Relaxed surfaces of Rb4TiO4 (P-1)

Miller indices refer to the conventional cell with roughly a = 6.7 Å, b = 6.7 Å, c = 9.9 Å, alpha = 71.7°, beta = 79.1°, gamma = 66.1°. A slab's termination, or an adsorbate's site, needn't be the most stable one. Unless it was free, the lattice is the bulk crystal's, which may come from another functional.

A (101) slab (24 O, 24 Rb and 6 Ti atoms), relaxed in r2SCAN:
54
Lattice="6.7366 0 0 0.3261 10.8479 0 0 0 30.7579" pbc="T T F"
Rb 5.771 7.714 8.341
Rb 6.274 2.346 8.35
Rb 2.226 9.034 8.682
Rb 3.08 3.829 8.782
O 6.7 10.383 8.901
O 5.417 5.065 9.112
O 4.114 1.327 9.659
O 1.194 6.566 9.702
Ti 5.384 10.677 10.137
Ti 6.82 5.206 10.284
O 4.321 9.179 10.323
O 0.97 3.613 10.401
Rb 1.693 1.058 11.089
Rb 3.627 6.622 11.193
O 5.839 0.146 11.746
O 6.144 5.625 11.916
Rb 0.521 8.204 12.098
Rb 4.87 2.758 12.166
Rb 4.137 9.752 13.282
Rb 1.679 4.443 13.468
O 2.589 1.351 13.774
O 2.595 7.338 13.995
Rb 0.141 0.29 14.265
Rb 5.072 6.079 14.414
O 6.754 8.479 14.9
O 4.007 3.581 14.987
Ti 3.344 1.92 15.347
Ti 1.409 7.406 15.411
O 0.746 5.745 15.771
O 4.736 0.847 15.858
Rb 6.417 3.248 16.344
Rb 4.612 9.036 16.492
O 2.158 1.988 16.763
O 2.164 7.976 16.984
Rb 3.074 4.883 17.29
Rb 0.942 10.422 17.476
Rb 6.619 6.568 18.592
Rb 4.232 1.122 18.66
O 5.345 3.701 18.842
O 5.65 9.18 19.012
Rb 1.126 2.704 19.565
Rb 3.06 8.269 19.669
O 0.432 0.148 20.435
O 3.783 5.713 20.357
Ti 4.67 4.12 20.474
Ti 6.431 9.498 20.621
O 3.559 2.76 21.056
O 0.639 7.999 21.099
O 6.072 4.261 21.646
O 5.116 9.792 21.857
Rb 1.673 5.497 21.976
Rb 2.527 0.292 22.076
Rb 5.719 1.612 22.417
Rb 5.215 6.98 22.408

A (10-1) slab (24 O, 24 Rb and 6 Ti atoms), relaxed in r2SCAN:
54
Lattice="6.7366 0 0 -0.9918 11.5409 0 0 0 29.877" pbc="T T F"
Rb 4.437 1.892 8.06
Rb 1.034 5.281 8.164
Rb 3.959 7.84 8.255
O 4.145 10.708 8.39
O 3.561 4.592 8.707
Rb -0.048 11.495 9.026
O 6.211 3.441 9.497
O 5.77 6.381 9.719
Ti 4.961 4.747 9.87
Ti 3.52 10.652 10.094
O 2.699 9.042 10.348
O 3.362 0.533 10.375
Rb 2.054 3.035 10.75
Rb 0.099 8.552 10.993
O 5.029 10.831 11.149
O 4.327 4.526 11.571
Rb 5.428 1.934 11.974
Rb 3.721 7.213 12.097
Rb 0.095 5.35 12.937
Rb 0.67 11.48 12.874
O 1.095 2.738 13.348
O -0.404 8.091 13.676
Rb 4.375 10.087 13.783
Rb 3.366 4.053 14.156
O 2.176 6.834 14.523
O 1.817 9.856 14.842
Ti 1.003 8.217 14.853
O 6.311 0.88 15.035
Ti 0.388 2.52 15.024
O 5.952 3.902 15.354
Rb 4.762 6.684 15.721
Rb 3.753 0.65 16.094
O 1.796 2.646 16.201
O 0.296 7.998 16.529
Rb 1.297 5.387 16.94
Rb -0.271 10.798 17.003
Rb 4.407 3.524 17.78
Rb 2.7 8.803 17.903
O 3.801 6.211 18.306
O 2.107 11.446 18.728
Rb 1.293 2.185 18.884
Rb 6.074 7.702 19.127
O 5.429 1.694 19.529
O 4.766 10.204 19.502
Ti 4.608 0.085 19.783
Ti 3.167 5.99 20.007
O 2.358 4.356 20.158
O 1.917 7.296 20.38
Rb 0.448 10.783 20.851
O 4.567 6.145 21.17
O 3.983 0.028 21.487
Rb 4.169 2.897 21.622
Rb 0.357 5.456 21.713
Rb 3.691 8.845 21.817

A (31-2) slab (48 O, 48 Rb and 12 Ti atoms), relaxed in r2SCAN with the first 52 atoms held:
108
Lattice="11.5834 0 0 5.0642 17.8338 0 0 0 29.4785" pbc="T T F"
O 7.233 5.675 11.979
Ti 8.671 6.825 12.012
Rb 7.36 10.048 12.002
Rb 16.464 17.831 11.992
Rb 6.407 13.82 12.192
O 2.649 0.393 12.318
O 10.27 5.967 12.268
O 8.074 1.407 12.358
O 3.081 6.966 13.386
O 8.506 7.98 13.426
O 0.885 2.407 13.476
Rb 9.812 12.387 13.552
Ti 2.484 1.549 13.732
Rb 12.587 5.143 13.673
Rb 8.859 16.16 13.742
O 3.922 2.698 13.765
Rb 11.339 8.376 13.752
O 11.721 17.062 13.846
Ti 8.095 0.378 13.879
Rb 6.783 3.601 13.869
Rb 4.304 11.384 13.859
Rb 14.638 14.617 13.938
Rb 5.831 7.373 14.059
O 14.757 17.353 14.135
O 7.136 11.78 14.185
O 12.561 12.794 14.225
O 2.504 0.519 15.253
O 7.93 1.533 15.293
O 5.373 13.794 15.344
Rb 9.235 5.94 15.419
Rb 5.491 16.53 15.541
Rb 10.762 1.93 15.619
Rb 8.283 9.713 15.609
Ti 6.971 12.936 15.599
O 8.409 14.085 15.632
Rb 3.727 4.937 15.727
O 11.144 10.615 15.713
Ti 12.582 11.765 15.746
Rb 11.27 14.988 15.737
Rb 2.478 8.17 15.805
Rb 5.254 0.926 15.927
O 14.18 10.907 16.002
O 6.559 5.333 16.052
O 11.984 6.347 16.093
O 6.992 11.906 17.121
O 4.796 7.347 17.211
O 12.417 12.92 17.161
Rb 13.722 17.327 17.286
Rb 7.706 3.266 17.476
Ti 6.394 6.489 17.467
O 7.832 7.638 17.5
Rb 15.249 13.317 17.486
Rb 6.384 13.884 8.105
Rb 12.198 13.835 8.362
O 15.27 13.403 8.683
O 9.136 14.441 8.678
Rb 9.572 10.162 9.323
Rb 4.652 11.183 9.95
Rb 8.64 0.004 9.99
Rb 5.947 7.243 9.989
O 7.72 12.212 10.071
Ti 9.156 13.391 10.137
Ti 15.199 14.455 10.143
Rb 7.755 16.523 10.056
Rb 11.848 7.083 10.23
O 13.584 15.348 10.161
O 5.058 15.617 10.194
O 10.726 12.451 10.301
O 3.185 6.854 10.487
O 8.698 7.866 10.505
O 15.326 13.294 11.569
O 9.005 14.51 11.59
O 13.108 8.931 11.743
Rb 13.012 11.599 11.658
Rb 5.322 0.965 11.938
Rb 4.133 4.766 11.859
Ti 3.099 8.025 11.872
O 4.625 9.086 11.869
Rb 11.79 14.799 12.032
Rb 9.981 3.351 12.063
Rb 5.084 9.962 17.416
Rb 8.34 16.348 17.447
Rb 9.743 12.349 17.541
O 10.44 4.228 17.609
Ti 11.966 5.289 17.607
Rb 10.933 8.548 17.62
O 1.957 4.382 17.736
Rb 2.053 1.715 17.82
O 11.323 0.019 17.909
O 11.124 16.637 17.888
O 6.367 5.447 18.974
O 11.88 6.459 18.991
O 4.34 0.863 19.177
Rb 3.218 6.23 19.249
O 15.072 15.53 19.285
O 6.545 15.799 19.317
Ti 4.93 16.692 19.336
Ti 10.974 17.756 19.342
O 7.345 1.101 19.407
Rb 12.374 14.624 19.422
Rb 10.414 2.13 19.529
Rb 9.118 6.071 19.49
Rb 6.425 13.309 19.489
Rb 5.494 3.152 20.155
O 10.994 16.707 20.801
O 16.443 17.744 20.795
Rb 7.931 17.312 21.117
Rb 13.746 17.263 21.374

A (110) slab (16 O, 16 Rb and 4 Ti atoms), relaxed in r2SCAN with the first 14 atoms held:
36
Lattice="7.3242 0 0 1.1395 9.7942 0 0 0 26.5296" pbc="T T F"
O 4.813 3.168 11.419
O 0.461 3.539 11.655
O 5.821 5.889 11.709
O 2.23 8.819 11.999
Rb 2.651 1.538 12.116
Rb 6.328 0.96 12.29
Rb 7.83 7.018 13.202
Rb 4.422 7.747 13.327
Rb 4.784 4.011 14.239
Rb 1.137 3.433 14.414
O 2.698 5.946 14.531
O 6.431 8.875 14.82
O 3.327 1.432 14.875
O 6.299 1.803 15.11
Rb 8.042 6.288 8.096
Rb 0.925 2.284 9.023
Rb 4.808 1.637 9.053
O 6.416 4.369 9.165
O 2.61 7.192 9.54
O 8.002 9.582 9.546
Rb 5.336 7.613 9.598
O 2.533 0.171 9.716
Ti 2.261 8.865 10.169
Ti 6.226 4.27 10.984
Rb 2.868 5.249 11.423
Rb 2.06 9.516 15.107
Ti 4.886 0.701 15.546
Ti 2.667 5.9 16.361
O 1.255 4.8 16.814
Rb 6.916 7.151 16.931
O 4.25 5.182 16.984
O 2.318 7.573 16.99
O 4.697 0.602 17.365
Rb 2.863 2.687 17.507
Rb 6.304 3.333 17.476
Rb 4.21 8.476 18.434
